Relaxed structures from a DFT study of randomly placed Ti atoms on Si sites in TiSi2 (Cmcm); 6.1 per 100 lattice sites, or 9% of the Si sites

They can include metastable forms, forms that only their symmetry keeps from distorting, and reference structures, such as a clean host or a free molecule. Many lattices were held, and may come from another functional. Learned potentials proposed many of the starting structures, and made any amorphous part.

A periodic cell (120 Si and 78 Ti atoms), relaxed in PBEsol with the lattice free:
198
Lattice="1.7955 -6.5373 -10.8394 14.4032 0.0076 3.6149 -0.0044 -13.0633 7.2183" pbc="T T T"
Ti 1.868 -7.776 -9.796
Si 1.821 -9.761 -8.125
Si 5.382 -9.776 -8.115
Si 7.156 -7.278 -8.118
Si 3.62 -7.235 -8.104
Ti 1.772 -5.117 -8.115
Si 1.827 -12.326 -6.407
Ti 8.987 -7.822 -6.363
Si 14.4 -5.849 -6.373
Si 5.345 -12.313 -6.348
Si 3.585 -9.784 -6.329
Si 7.118 -9.784 -6.343
Si 10.899 -9.802 -6.324
Ti 1.806 -7.795 -6.325
Ti 5.357 -7.797 -6.31
Si 10.793 -5.795 -6.266
Si 7.211 -5.742 -6.27
Si 3.599 -5.643 -6.313
Ti 12.589 -7.794 -6.192
Si 8.963 -14.037 -4.559
Si 1.797 -13.883 -4.584
Ti 10.952 -11.798 -4.552
Ti 9.018 -9.933 -4.616
Ti 1.793 -5.174 -4.594
Si 3.578 -16.361 -4.542
Si 5.41 -13.946 -4.509
Ti 3.562 -11.767 -4.539
Ti 7.028 -11.768 -4.549
Ti 14.428 -11.729 -4.545
Si 1.801 -9.78 -4.547
Si 5.322 -9.771 -4.531
Si 12.647 -9.776 -4.516
Si 10.77 -7.488 -4.519
Si 7.234 -7.445 -4.54
Si 14.418 -7.263 -4.47
Si 3.542 -7.238 -4.518
Ti 5.445 -5.198 -4.497
Ti 12.614 -5.15 -4.52
Ti 8.981 -5.148 -4.507
Si 3.67 -3.237 -4.501
Si 8.954 -12.208 -2.852
Si 1.766 -16.312 -2.783
Ti 5.452 -16.297 -2.769
Ti 3.576 -14.368 -2.843
Si 12.651 -12.288 -2.773
Si 10.817 -9.783 -2.761
Si 7.17 -9.739 -2.821
Ti 5.265 -7.811 -2.828
Ti 9.07 -7.812 -2.778
Si 10.827 -5.749 -2.788
Si 3.646 -18.687 -2.701
Si 7.135 -18.666 -2.667
Si 8.976 -16.317 -2.661
Si 12.532 -16.343 -2.695
Ti 14.395 -14.386 -2.676
Ti 7.257 -14.301 -2.688
Ti 10.776 -14.328 -2.688
Si 1.773 -12.483 -2.653
Si 5.353 -12.246 -2.716
Si 3.556 -9.808 -2.732
Si 14.445 -9.776 -2.734
Ti 1.782 -7.847 -2.708
Ti 12.645 -7.83 -2.712
Si 7.174 -5.935 -2.668
Si 14.384 -5.657 -2.714
Si 3.527 -5.578 -2.72
Ti 1.817 -3.178 -2.75
Si 8.992 -3.207 -2.657
Si 5.41 -3.289 -2.648
Si 5.321 -13.931 -0.973
Si 8.989 -13.771 -0.951
Ti 14.514 -11.769 -1.039
Ti 10.698 -11.731 -1.042
Si 12.62 -9.826 -1.015
Ti 9.021 -5.266 -0.996
Ti 12.549 -18.32 -0.861
Si 14.366 -16.373 -0.92
Si 7.205 -16.293 -0.87
Si 10.805 -16.296 -0.891
Si 3.673 -16.236 -0.924
Ti 1.78 -14.444 -0.898
Si 12.586 -13.645 -0.872
Ti 3.595 -11.762 -0.933
Ti 7.18 -11.685 -0.919
Si 1.796 -9.82 -0.901
Si 5.307 -9.748 -0.937
Si 9.021 -9.746 -0.949
Ti 7.133 -7.881 -0.922
Si 10.831 -7.267 -0.928
Si 14.445 -7.257 -0.913
Si 3.583 -7.24 -0.948
Ti 5.371 -5.25 -0.907
Ti 12.588 -5.206 -0.916
Si 7.163 -3.312 -0.897
Si 10.805 -3.26 -0.913
Si 3.6 -3.233 -0.871
Si 14.36 -3.22 -0.921
Si 1.784 -0.847 -0.895
Ti 9.022 -18.275 -0.845
Ti 5.399 -18.238 -0.823
Ti 1.775 -5.175 -0.846
Ti 7.118 -14.3 0.784
Ti 10.862 -14.296 0.801
Ti 14.306 -14.33 0.782
Si 1.85 -12.49 0.827
Ti 12.698 -7.87 0.768
Si 7.234 -5.839 0.814
Ti 10.789 -1.278 0.832
Si 5.41 -16.298 0.947
Si 8.997 -16.257 0.872
Si 12.577 -16.293 0.884
Si 9.041 -12.395 0.95
Si 5.383 -12.246 0.861
Ti 12.594 -11.68 0.859
Si 14.481 -9.859 0.881
Si 3.588 -9.811 0.884
Si 10.751 -9.811 0.868
Si 7.195 -9.731 0.933
Ti 1.813 -7.822 0.856
Ti 9.034 -7.818 0.854
Si 3.582 -5.705 0.907
Si 14.456 -5.592 0.885
Si 5.388 -3.295 0.906
Ti 8.969 -3.313 0.918
Si 1.8 -3.221 0.942
Si 12.601 -3.247 0.892
Ti 3.594 -1.29 0.949
Si 1.811 -16.239 0.977
Ti 3.727 -14.333 1.028
Ti 5.288 -7.807 0.966
Si 10.791 -5.788 0.972
Ti 7.107 -1.303 0.957
Si 12.579 -13.569 2.627
Ti 7.221 -11.737 2.594
Si 7.16 -16.258 2.746
Si 10.83 -16.227 2.696
Si 14.308 -16.226 2.694
Ti 8.963 -14.323 2.717
Si 5.493 -13.768 2.742
Ti 3.574 -11.758 2.699
Si 1.819 -9.787 2.695
Si 5.37 -9.788 2.668
Si 8.989 -9.699 2.707
Ti 10.879 -7.826 2.673
Si 3.541 -7.335 2.686
Si 7.209 -7.342 2.734
Si 14.391 -7.252 2.659
Ti 1.8 -5.18 2.705
Ti 5.365 -5.237 2.696
Ti 12.651 -5.195 2.722
Si 10.793 -3.227 2.719
Si 14.451 -3.149 2.732
Ti 12.599 -1.254 2.747
Si 9.05 -0.916 2.706
Si 1.842 -13.923 2.768
Ti 14.487 -11.781 2.792
Ti 10.71 -11.733 2.816
Si 12.653 -9.807 2.751
Ti 9.006 -5.298 2.766
Si 7.152 -3.309 2.751
Si 12.575 -16.302 4.517
Ti 3.725 -14.319 4.547
Si 8.873 -12.377 4.473
Si 1.811 -12.246 4.543
Si 5.485 -12.135 4.525
Si 3.599 -9.807 4.495
Ti 7.191 -9.825 4.516
Si 14.448 -9.822 4.533
Ti 1.821 -7.86 4.489
Ti 5.338 -7.799 4.454
Si 10.879 -5.936 4.457
Ti 10.884 -14.299 4.578
Ti 14.265 -14.303 4.571
Si 12.589 -12.135 4.618
Si 10.787 -9.75 4.577
Ti 12.711 -7.861 4.573
Ti 8.983 -7.762 4.588
Si 14.417 -5.77 4.563
Si 7.164 -5.672 4.594
Si 12.633 -3.217 4.557
Ti 7.084 -14.355 4.653
Si 12.578 -13.851 6.32
Ti 3.57 -11.767 6.275
Ti 10.63 -11.787 6.336
Ti 14.559 -11.807 6.314
Si 5.42 -9.76 6.295
Si 10.874 -7.459 6.346
Si 14.405 -7.49 6.335
Si 8.942 -13.908 6.371
Si 5.373 -13.759 6.392
Ti 7.224 -11.765 6.435
Ti 12.614 -9.954 6.412
Si 8.964 -9.737 6.38
Ti 14.379 -14.3 8.055
Si 14.454 -9.822 8.148
Si 8.975 -12.272 8.203
Si 12.572 -12.329 8.16
Ti 14.401 -11.779 9.961

A periodic cell (120 Si and 78 Ti atoms), relaxed in PBEsol with the lattice free:
198
Lattice="-9.0154 6.5623 7.1928 3.597 13.1078 -3.5914 -10.8041 0.0032 -10.7746" pbc="T T T"
Ti -7.195 11.86 -13.497
Ti -7.254 9.724 -11.837
Ti -9.14 7.803 -11.665
Si -8.956 12.125 -11.66
Si -5.425 12.144 -11.701
Si -7.201 7.486 -9.976
Si -9.016 13.843 -9.957
Si -5.408 13.849 -9.973
Si -10.792 3.281 -9.894
Ti -8.965 5.269 -9.874
Si -10.833 7.303 -9.859
Si -8.986 9.814 -9.868
Si -5.407 9.839 -9.95
Ti -3.591 11.801 -9.92
Si -12.554 13.864 -9.911
Ti -10.816 11.787 -9.842
Ti -7.196 11.768 -9.845
Ti -9.097 7.869 -8.165
Ti -5.344 7.877 -8.219
Ti -7.282 14.406 -8.211
Ti -10.786 1.312 -8.117
Si -12.59 3.255 -8.098
Si -8.993 3.304 -8.107
Si -10.781 5.726 -8.062
Ti -12.6 7.88 -8.057
Si -10.821 9.835 -8.093
Si -7.171 9.822 -8.117
Si -14.37 9.86 -8.066
Si -3.676 9.856 -8.126
Si -12.588 12.324 -8.073
Si -9.008 12.296 -8.084
Si -1.901 12.335 -8.085
Ti -14.239 14.416 -8.102
Ti -10.762 14.427 -8.09
Si -12.547 16.409 -8.1
Si -14.375 5.761 -8.033
Si -7.224 6.019 -8.032
Si -5.427 12.505 -8.009
Si -1.92 9.776 -6.352
Si -14.374 3.256 -6.31
Si -10.805 3.268 -6.317
Si -7.228 3.324 -6.334
Ti -16.136 5.236 -6.269
Ti -12.589 5.229 -6.287
Ti -9.022 5.252 -6.298
Ti -5.46 5.29 -6.329
Si -10.791 7.343 -6.287
Si -14.364 7.377 -6.263
Si -3.705 7.408 -6.263
Ti -7.245 7.961 -6.288
Si -12.595 9.836 -6.271
Si -9.082 9.798 -6.276
Si -16.16 9.856 -6.268
Ti -14.4 11.838 -6.281
Ti -10.783 11.774 -6.283
Ti -7.233 11.769 -6.276
Ti -3.666 11.788 -6.312
Ti -0.154 11.817 -6.293
Si -12.526 13.924 -6.289
Si -8.959 13.881 -6.287
Si -16.201 14.065 -6.293
Ti -5.432 14.443 -6.267
Si -14.293 16.411 -6.29
Si -10.777 16.392 -6.295
Si -7.237 16.393 -6.289
Ti -12.527 18.367 -6.278
Si -5.346 9.789 -6.209
Si -1.908 13.797 -6.199
Ti -7.176 1.315 -4.621
Si -9.014 3.252 -4.562
Si -7.254 5.986 -4.617
Ti -1.757 7.667 -4.608
Si -0.13 9.824 -4.596
Si 1.836 12.197 -4.614
Si -12.6 3.28 -4.517
Si -5.473 3.317 -4.515
Si -3.655 5.638 -4.503
Si -17.964 5.681 -4.49
Si -14.39 5.782 -4.502
Si -10.811 5.764 -4.505
Ti -16.15 7.917 -4.469
Ti -12.584 7.89 -4.473
Si -17.996 9.866 -4.503
Si -14.378 9.87 -4.467
Si -10.831 9.854 -4.452
Si -12.596 12.327 -4.497
Si -9.019 12.311 -4.471
Si -16.185 12.351 -4.487
Si -5.419 12.452 -4.549
Ti -14.274 14.43 -4.512
Ti -10.762 14.458 -4.504
Si -12.561 16.42 -4.496
Ti -3.764 1.3 -4.436
Ti -9.132 7.882 -4.364
Ti -5.441 7.862 -4.371
Si -7.259 9.836 -4.405
Si -1.922 12.001 -4.399
Ti -3.552 14.439 -4.354
Ti -7.312 14.475 -4.36
Si -9.051 16.472 -4.444
Ti -3.524 9.716 -4.313
Ti -12.661 5.242 -2.781
Ti -8.938 5.227 -2.784
Ti -5.58 5.271 -2.797
Si 1.627 9.761 -2.779
Si -7.196 3.23 -2.702
Si -3.649 3.326 -2.748
Ti -1.861 5.271 -2.697
Si -17.97 7.294 -2.683
Si -3.558 7.32 -2.673
Si -14.392 7.374 -2.701
Si -7.249 7.373 -2.653
Si -0.122 7.363 -2.693
Si -12.611 9.84 -2.662
Si -16.228 9.869 -2.707
Si -5.479 9.859 -2.658
Ti -14.45 11.832 -2.706
Ti -10.84 11.798 -2.693
Ti -7.22 11.825 -2.677
Ti 0.046 11.834 -2.696
Si -1.79 13.818 -2.7
Si 1.782 13.787 -2.7
Si -12.574 13.94 -2.728
Si -9.065 13.872 -2.652
Si -5.414 13.923 -2.672
Si -10.821 16.392 -2.665
Si -10.847 7.17 -2.586
Ti -1.66 9.76 -2.612
Si -9.059 9.851 -2.642
Ti -3.725 11.852 -2.608
Si -3.599 16.391 -2.632
Si -7.229 16.481 -2.574
Ti -9.115 18.405 -2.548
Ti -3.656 1.34 -0.887
Si -5.461 3.317 -0.885
Si -1.779 3.326 -0.929
Ti -3.687 5.258 -0.887
Si -0.008 5.653 -0.942
Si -14.371 5.794 -0.891
Ti -5.413 7.841 -0.87
Ti -16.201 7.909 -0.928
Ti -12.656 7.87 -0.906
Ti -9.029 7.851 -0.902
Si -7.197 9.834 -0.863
Si -3.608 9.794 -0.933
Si -14.445 9.881 -0.919
Si -1.787 12.181 -0.912
Si -12.693 12.35 -0.948
Ti -10.874 14.395 -0.922
Ti -7.238 14.445 -0.943
Ti -3.547 14.395 -0.887
Ti -0.008 14.42 -0.922
Si -1.786 16.373 -0.88
Si -9 3.316 -0.834
Ti -10.802 5.29 -0.821
Si -7.223 5.832 -0.835
Ti -1.799 7.774 -0.789
Si -10.841 9.815 -0.822
Si 0.056 9.855 -0.795
Si -9.009 12.206 -0.844
Si -5.409 12.426 -0.817
Si -9.078 16.385 -0.842
Si -5.37 16.39 -0.846
Ti -10.986 11.892 0.79
Si -8.995 13.971 0.836
Si -3.594 3.288 0.924
Si -3.617 7.182 0.861
Si -10.805 7.346 0.927
Si -14.43 7.398 0.868
Si -7.192 7.515 0.931
Si -12.735 9.847 0.878
Si -5.346 9.81 0.888
Si -1.83 9.815 0.894
Ti -7.075 11.831 0.904
Ti -3.597 11.788 0.911
Si -3.569 16.381 0.925
Ti -5.272 18.42 0.887
Ti -1.748 5.243 0.999
Ti -8.893 5.293 1.049
Ti -5.472 5.254 1.021
Ti -8.977 9.908 1.006
Si -5.456 14.216 0.966
Ti -7.22 16.476 0.977
Ti -10.863 9.79 2.585
Ti -8.91 7.719 2.743
Ti -5.299 7.878 2.728
Si -7.057 9.838 2.696
Si -9.066 12.013 2.652
Si -5.348 12.4 2.667
Ti -7.393 14.274 2.715
Si -10.83 5.781 2.847
Si -7.114 5.839 2.763
Ti -5.384 16.302 2.789
Ti -8.997 9.881 4.364
Si -10.79 7.685 4.493
Ti -7.082 11.879 4.493
Si -7.162 7.473 4.564
Ti -9.005 7.855 6.362

A periodic cell (120 Si and 78 Ti atoms), relaxed in PBEsol with the lattice free:
198
Lattice="10.7651 0.0076 7.2237 -3.5981 -13.1279 3.6115 8.9648 -6.5556 -10.834" pbc="T T T"
Ti 8.749 -7.822 -9.935
Ti 10.782 -7.842 -8.182
Ti 7.151 -11.751 -8.132
Si 8.895 -9.767 -8.089
Si 7.133 -7.298 -8.108
Si 5.373 -16.405 -6.351
Si 8.945 -12.357 -6.367
Ti 5.29 -7.847 -6.44
Si 10.702 -5.873 -6.432
Ti 7.18 -14.422 -6.345
Si 7.137 -9.763 -6.296
Si 10.769 -9.758 -6.286
Ti 8.946 -7.846 -6.309
Si 5.402 -12.256 -6.224
Ti 12.683 -7.828 -6.228
Si 7.224 -5.832 -6.188
Si 7.239 -16.409 -4.682
Ti 8.866 -18.453 -4.579
Ti 5.349 -18.43 -4.62
Ti 10.673 -11.763 -4.639
Ti 14.431 -11.811 -4.619
Si 12.589 -9.86 -4.571
Ti 5.275 -5.281 -4.6
Ti 12.455 -5.268 -4.592
Si 3.604 -16.411 -4.508
Ti 10.651 -16.413 -4.478
Si 5.377 -14.051 -4.496
Si 9.113 -13.996 -4.534
Ti 3.462 -11.847 -4.491
Ti 7.288 -11.795 -4.492
Ti 5.31 -9.925 -4.468
Si 8.988 -9.755 -4.51
Si 16.126 -9.798 -4.533
Si 3.638 -7.463 -4.484
Si 10.777 -7.346 -4.515
Ti 9.084 -5.281 -4.522
Ti 12.473 -14.313 -4.402
Ti 7.102 -7.782 -4.414
Si 14.376 -7.101 -4.43
Si 10.737 -18.771 -2.765
Ti 5.565 -16.462 -2.789
Si 5.378 -12.264 -2.765
Si 8.832 -16.457 -2.673
Si 1.794 -16.422 -2.709
Si 12.571 -16.272 -2.672
Ti 3.545 -14.453 -2.716
Ti 7.24 -14.369 -2.74
Si 9.003 -12.382 -2.692
Si 16.141 -12.302 -2.709
Ti 12.532 -11.787 -2.74
Si 10.723 -9.875 -2.696
Si 14.39 -9.863 -2.719
Si 3.504 -9.85 -2.67
Si 7.168 -9.759 -2.656
Si 17.902 -9.821 -2.71
Ti 12.558 -7.915 -2.705
Ti 16.121 -7.853 -2.722
Si 10.807 -5.813 -2.664
Si 3.491 -5.741 -2.711
Si 17.854 -5.731 -2.737
Ti 7.154 -5.252 -2.735
Ti 14.36 -5.162 -2.703
Si 5.364 -3.347 -2.736
Ti 14.479 -14.37 -2.607
Ti 9.093 -7.855 -2.596
Ti 10.637 -14.409 -2.481
Ti 5.25 -7.821 -2.539
Ti 12.64 -18.313 -1.041
Si 3.656 -16.49 -1.012
Si 5.386 -14.029 -0.951
Si 12.567 -13.727 -1.002
Si 7.187 -7.173 -1.003
Si 14.312 -7.169 -1.018
Si 10.741 -16.441 -0.946
Si 14.374 -16.354 -0.916
Si 1.82 -13.99 -0.936
Si 16.187 -13.866 -0.859
Ti 3.591 -11.822 -0.902
Ti 7.165 -11.789 -0.898
Si 1.76 -9.851 -0.909
Si 12.556 -9.863 -0.857
Si 5.361 -9.841 -0.9
Si 8.95 -9.83 -0.885
Si 16.121 -9.815 -0.906
Si 3.49 -7.312 -0.867
Si 7.187 -3.319 -0.868
Si 10.756 -3.27 -0.866
Si 3.672 -3.209 -0.889
Si 7.174 -16.365 -0.832
Si 8.896 -13.932 -0.809
Ti 10.678 -11.819 -0.766
Ti 14.415 -11.82 -0.807
Si 10.799 -7.381 -0.841
Ti 5.302 -5.268 -0.784
Ti 9.043 -5.262 -0.794
Ti 1.77 -5.175 -0.794
Ti 12.471 -5.238 -0.782
Ti 16.209 -5.248 -0.778
Ti 1.814 -1.41 -0.837
Ti 0.169 -14.45 0.837
Si 1.794 -12.35 0.848
Si 5.402 -16.46 0.949
Si 8.906 -16.452 0.931
Si 12.616 -16.432 0.913
Ti 3.597 -14.5 0.902
Ti 10.762 -14.505 0.918
Ti 14.332 -14.427 0.886
Si 5.397 -12.381 0.857
Si 8.926 -12.311 0.946
Si 12.517 -12.347 0.932
Si -0.034 -9.877 0.879
Si 3.573 -9.826 0.867
Si 7.15 -9.846 0.907
Si 10.732 -9.842 0.928
Si 14.305 -9.849 0.905
Ti 1.734 -7.869 0.87
Ti 5.395 -7.862 0.867
Ti 8.943 -7.883 0.903
Ti 12.539 -7.896 0.923
Si 7.171 -5.775 0.939
Si 14.314 -5.819 0.922
Si -0.048 -5.711 0.916
Si 5.399 -3.292 0.928
Si 8.97 -3.277 0.926
Si 12.532 -3.255 0.914
Ti 3.832 -1.234 0.909
Ti 7.145 -14.473 0.963
Si 3.564 -5.763 0.967
Si 10.736 -5.767 0.95
Si 1.785 -3.241 0.97
Ti -0.033 -11.848 2.65
Ti 3.602 -11.797 2.592
Si 1.771 -9.856 2.614
Si -0.074 -7.36 2.634
Ti 12.543 -5.254 2.644
Si 14.393 -3.263 2.633
Si 5.362 -13.866 2.739
Si 8.953 -13.938 2.708
Si 12.543 -13.937 2.707
Si 1.859 -13.827 2.717
Ti 7.178 -11.798 2.705
Ti 10.735 -11.806 2.728
Si -1.803 -9.874 2.682
Si 5.389 -9.813 2.679
Si 8.954 -9.832 2.711
Si 12.517 -9.83 2.726
Si 3.596 -7.474 2.699
Si 7.208 -7.388 2.687
Ti 1.797 -5.186 2.71
Ti 5.361 -5.24 2.728
Ti 8.951 -5.234 2.718
Si 7.176 -3.26 2.71
Si 10.725 -3.267 2.696
Si 3.658 -3.198 2.736
Si 5.445 -0.698 2.69
Si 10.744 -16.435 2.777
Si 10.746 -7.317 2.757
Ti 1.669 -7.831 4.303
Si -1.81 -12.603 4.441
Si 0.002 -9.905 4.419
Ti 5.505 -7.843 4.449
Ti 12.604 -3.325 4.445
Ti 10.622 -1.308 4.422
Ti 3.585 -14.459 4.494
Ti 7.156 -14.433 4.501
Ti 10.752 -14.448 4.476
Si 8.959 -12.386 4.53
Si 12.522 -12.353 4.544
Si 5.342 -12.168 4.492
Si 1.862 -12.043 4.532
Si 7.187 -9.855 4.52
Si 10.738 -9.859 4.526
Ti 3.534 -9.844 4.504
Ti 8.97 -7.894 4.527
Ti 12.511 -7.882 4.527
Si 7.209 -5.781 4.485
Si 10.816 -5.6 4.521
Si 5.412 -3.271 4.515
Si 8.937 -3.275 4.49
Ti 7.162 -1.265 4.501
Si 3.585 -5.953 4.583
Si 8.976 -14.056 6.349
Si 5.347 -13.849 6.25
Ti 7.216 -11.81 6.315
Ti 10.723 -11.836 6.324
Si 8.972 -9.85 6.319
Si 5.408 -9.723 6.322
Si 7.189 -7.335 6.327
Si 10.744 -7.259 6.289
Ti 8.946 -5.2 6.32
Si 10.693 -3.2 6.293
Si 8.926 -0.762 6.285
Ti 3.691 -11.79 6.395
Si 5.452 -12.302 8.107
Si 7.193 -9.854 8.113
Ti 8.956 -7.88 8.092
Si 8.957 -12.577 8.214
Ti 7.165 -11.811 9.929
